Relaxed crystal structures

TaMoC (Pca21), relaxed in r2SCAN:
{"group": "Pca2_1", "cell": {"a": 6.159, "b": 4.808, "c": 5.287}, "sites": [["Ta", "4a", 0.8694, -0.0094, 0.083], ["Mo", "4a", 0.6299, 0.5063, 0.9274], ["C", "4a", 0.1281, 0.7382, 0.2564]]}

TaMoC (Pna21), no spin, relaxed in r2SCAN:
{"group": "Pna2_1", "cell": {"a": 5.275, "b": 6.163, "c": 4.82}, "sites": [["Ta", "4a", 0.0779, 0.8697, 0.243], ["Mo", "4a", 0.9203, 0.6315, 0.7586], ["C", "4a", 0.2546, 0.1276, 0.0028]]}

TaVC (Pca21), relaxed in r2SCAN:
{"group": "Pca2_1", "cell": {"a": 6.027, "b": 4.717, "c": 5.207}, "sites": [["Ta", "4a", 0.8721, -0.0048, 0.083], ["V", "4a", 0.6343, 0.5077, 0.9284], ["C", "4a", 0.1271, 0.7228, 0.2538]]}

TaMoC (P21/c), relaxed in r2SCAN:
{"group": "P2_1/c", "cell": {"a": 5.259, "b": 4.844, "c": 6.155, "beta": 89.03}, "sites": [["Ta", "4e", 0.0813, 0.2437, 0.1233], ["Mo", "4e", 0.4213, 0.754, 0.1177], ["C", "4e", 0.2572, 0.9953, 0.3764]]}

TaMoC (P21212), no spin, relaxed in r2SCAN:
{"group": "P2_12_12", "cell": {"a": 5.271, "b": 4.831, "c": 6.147}, "sites": [["Ta", "4c", 0.824, 0.2363, 0.8642], ["Mo", "4c", 0.6679, 0.7536, 0.6258], ["C", "2a", 0, 0, 0.1306], ["C", "2b", 0, 0.5, 0.6236]]}

TaMoC (P21212), relaxed in r2SCAN:
{"group": "P2_12_12", "cell": {"a": 5.271, "b": 4.831, "c": 6.147}, "sites": [["Ta", "4c", 0.824, 0.2363, 0.8642], ["Mo", "4c", 0.6679, 0.7536, 0.6258], ["C", "2a", 0, 0, 0.1306], ["C", "2b", 0, 0.5, 0.6236]]}

TaWC (P21212), no spin, relaxed in r2SCAN:
{"group": "P2_12_12", "cell": {"a": 5.259, "b": 4.821, "c": 6.168}, "sites": [["Ta", "4c", 0.8246, 0.2343, 0.8653], ["W", "4c", 0.6679, 0.7525, 0.6246], ["C", "2a", 0, 0, 0.1321], ["C", "2b", 0, 0.5, 0.6256]]}
